Relaxed crystal structures

CsTi2Cl7 (P2/c), relaxed in r2SCAN:
{"group": "P2/c", "cell": {"a": 7.103, "b": 6.256, "c": 12.083, "beta": 92.14}, "sites": [["Cs", "2e", 0, 0.1253, 0.25], ["Ti", "4g", 0.4308, 0.2608, 0.5684], ["Cl", "2f", 0.5, 0.9149, 0.25], ["Cl", "4g", 0.1446, 0.374, 0.6224], ["Cl", "4g", 0.2829, 0.0808, 0.9976], ["Cl", "4g", 0.3856, 0.4256, 0.3837]]}

Li3TiCl6 (C2/m), relaxed in r2SCAN:
{"group": "C2/m", "cell": {"a": 6.431, "b": 10.95, "c": 6.185, "beta": 111.31}, "sites": [["Ti", "2a", 0, 0, 0], ["Li", "4h", 0, 0.1668, 0.5], ["Li", "2d", 0, 0.5, 0.5], ["Cl", "4i", 0.2285, 0, 0.7711], ["Cl", "8j", 0.2386, 0.1556, 0.2618]]}

Li3TiCl6 (Pmma), relaxed in r2SCAN:
{"group": "Pmma", "cell": {"a": 7.292, "b": 3.589, "c": 15.463}, "sites": [["Li", "2e", 0.25, 0, 0.9941], ["Li", "4j", 0.5167, 0.5, 0.1667], ["Ti", "2e", 0.25, 0, 0.3453], ["Cl", "2b", 0, 0.5, 0], ["Cl", "2e", 0.25, 0, 0.1729], ["Cl", "2e", 0.75, 0, 0.1623], ["Cl", "4j", 0.4812, 0.5, 0.3276], ["Cl", "2e", 0.25, 0, 0.4868]]}

Tl2TiCl6 (Fm-3m), relaxed in r2SCAN:
{"group": "Fm-3m", "cell": {"a": 9.853}, "sites": [["Ti", "4a", 0, 0, 0], ["Tl", "8c", 0.25, 0.25, 0.25], ["Cl", "24e", 0.2382, 0, 0]]}

Tl2TiCl5 (Cmmm), relaxed in r2SCAN:
{"group": "Cmmm", "cell": {"a": 32.397, "b": 7.939, "c": 3.717}, "sites": [["Tl", "8q", 0.0613, 0.2518, 0.5], ["Ti", "4g", 0.183, 0, 0], ["Cl", "2a", 0, 0, 0], ["Cl", "2b", 0.5, 0, 0], ["Cl", "4g", 0.1023, 0, 0], ["Cl", "8q", 0.1728, 0.206, 0.5], ["Cl", "4g", 0.2506, 0, 0]]}

Li2TiCl5 (P2/m), relaxed in r2SCAN:
{"group": "P2/m", "cell": {"a": 6.243, "b": 3.615, "c": 14.826, "beta": 87.41}, "sites": [["Li", "2n", 0.1494, 0.5, 0.1005], ["Li", "2m", 0.6638, 0, 0.0995], ["Ti", "2n", 0.4929, 0.5, 0.311], ["Cl", "1a", 0, 0, 0], ["Cl", "1e", 0.5, 0.5, 0], ["Cl", "2m", 0.3386, 0, 0.2039], ["Cl", "2n", 0.8021, 0.5, 0.1938], ["Cl", "2m", 0.6674, 0, 0.3866], ["Cl", "2n", 0.1927, 0.5, 0.3943]]}

Na3TiCl6 (P21/c), relaxed in r2SCAN:
{"group": "P2_1/n", "cell": {"a": 6.626, "b": 7.075, "c": 9.767, "beta": 90.45}, "sites": [["Ti", "2a", 0, 0, 0], ["Na", "2d", 0, 0, 0.5], ["Na", "4e", 0.5344, 0.9141, 0.2453], ["Cl", "4e", 0.1352, 0.0496, 0.23], ["Cl", "4e", 0.699, 0.1768, 0.0642], ["Cl", "4e", 0.1623, 0.2921, 0.9301]]}

Na3TiCl6 (Pmma), relaxed in r2SCAN:
{"group": "Pmma", "cell": {"a": 8.127, "b": 3.781, "c": 15.667}, "sites": [["Na", "2e", 0.25, 0, 1.0003], ["Na", "4j", 0.5138, 0.5, 0.1797], ["Ti", "2e", 0.25, 0, 0.3644], ["Cl", "2b", 0, 0.5, 0], ["Cl", "2e", 0.25, 0, 0.1918], ["Cl", "2e", 0.75, 0, 0.1731], ["Cl", "4j", 0.4495, 0.5, 0.3501], ["Cl", "2e", 0.25, 0, 0.5043]]}

Li3TiCl6 (P4/nmm), relaxed in r2SCAN:
{"group": "P4/nmm", "origin": 2, "cell": {"a": 4.986, "c": 16.231}, "sites": [["Li", "2c", 0.25, 0.25, 0.9861], ["Li", "4f", 0.75, 0.25, 0.1688], ["Ti", "2c", 0.25, 0.25, 0.343], ["Cl", "2a", 0.75, 0.25, 0], ["Cl", "2c", 0.25, 0.25, 0.1805], ["Cl", "2c", 0.25, 0.25, 0.8415], ["Cl", "4f", 0.75, 0.25, 0.3238], ["Cl", "2c", 0.25, 0.25, 0.4771]]}

Li3TiCl6 (P2/m), relaxed in r2SCAN:
{"group": "P2/m", "cell": {"a": 6.255, "b": 3.615, "c": 17.869, "beta": 86.89}, "sites": [["Li", "1a", 0, 0, 0], ["Li", "1e", 0.5, 0.5, 0], ["Li", "2m", 0.2991, 0, 0.1659], ["Li", "2n", 0.817, 0.5, 0.1654], ["Ti", "2m", 0.6383, 0, 0.3407], ["Cl", "2n", 0.1571, 0.5, 0.0834], ["Cl", "2m", 0.6514, 0, 0.0821], ["Cl", "2n", 0.4887, 0.5, 0.2516], ["Cl", "2m", 0.9505, 0, 0.2436], ["Cl", "2n", 0.8102, 0.5, 0.4037], ["Cl", "2m", 0.3352, 0, 0.4088]]}
